Crystal record: NaPoSeS (I-4m2)

This crystal was modelled from NaPoSe2 (I41/amd; itself a constructed crystal) by making a 1 + 1 superlattice of Se and S (110) planes (on the ordered crystal's own axes).

r2SCAN: meta-GGA DFT (VASP), gave the structure
HSE06: hybrid DFT (VASP), at the r2SCAN geometry
PBEsol: plane-wave DFT (VASP), relaxed for itself

Computing times, on virtual CPUs of a shared Intel Xeon server
Method | k-points | One run
r2SCAN (VASP) | 7×7×7 | 3.5 min on 2 CPUs
PBEsol (VASP) | 7×7×7 | 2.6 min on 1 CPU
mTASK (VASP) | 7×7×7 | 4.6 min on 1 CPU
MS2 (VASP) | 7×7×7 | 5.9 min on 1 CPU
HSE06 (VASP) | 6×6×6 | 7.5 min on 16 CPUs
One run is the wall time to compute the 8-atom cell from scratch, at fixed geometry with those k-points, plus any analysis of its bands, orbitals and charges, which differs between methods. HSE06 (VASP) takes its exact exchange from every second k-point along each axis.

The formation energy's elemental references include the S8 molecule. Spin-orbit coupling splits the 6p bands of Po by 2 eV or more, so the gaps, masses and densities of states of a method without it are rough. HSE06 tends to make a metal's bands too wide and its moments too large, so a GGA is often nearer to measurement. The density of states is a broadened average over interpolated bands, and can be 20% or more from the value at the Fermi level itself.

Property | Method and value
Formation energy (eV/atom) | r2SCAN gives −0.592, PBEsol gives −0.516
Volume per atom (Å³) | r2SCAN gives 25.37, PBEsol gives 24.91
Density of states within 0.4 eV of E_F (states/eV per atom) | r2SCAN gives 0.25, HSE06 gives 0.17, PBEsol gives 0.26

It has no band gap in r2SCAN, and the states at the Fermi level are mainly Po p and Se p. It has none in HSE06 either. With 9×9×9 k-points in place of 7×7×7, r2SCAN gives a density of states within 0.4 eV of E_F of 0.21 states/eV per atom.

At 0 K, the machine-learned potential PET-MAD-S 1.6 finds no imaginary vibration in a supercell of 64 atoms.

The crystal is tetragonal (I-4m2). Its primitive cell in extended XYZ format, in Å:
8
Lattice="-2.4204 -3.4002 4.1737 2.4204 3.4002 4.1737 -4.7459 3.3782 -4.1737" pbc="T T T"
Na -3.583 -0.011 2.087
Na 0 0 4.174
S -2.263 1.611 0
S -2.483 1.768 4.174
Se 1.165 1.732 2.087
Se -3.49 5.046 2.087
Po 0 0 0
Po -1.163 3.389 2.087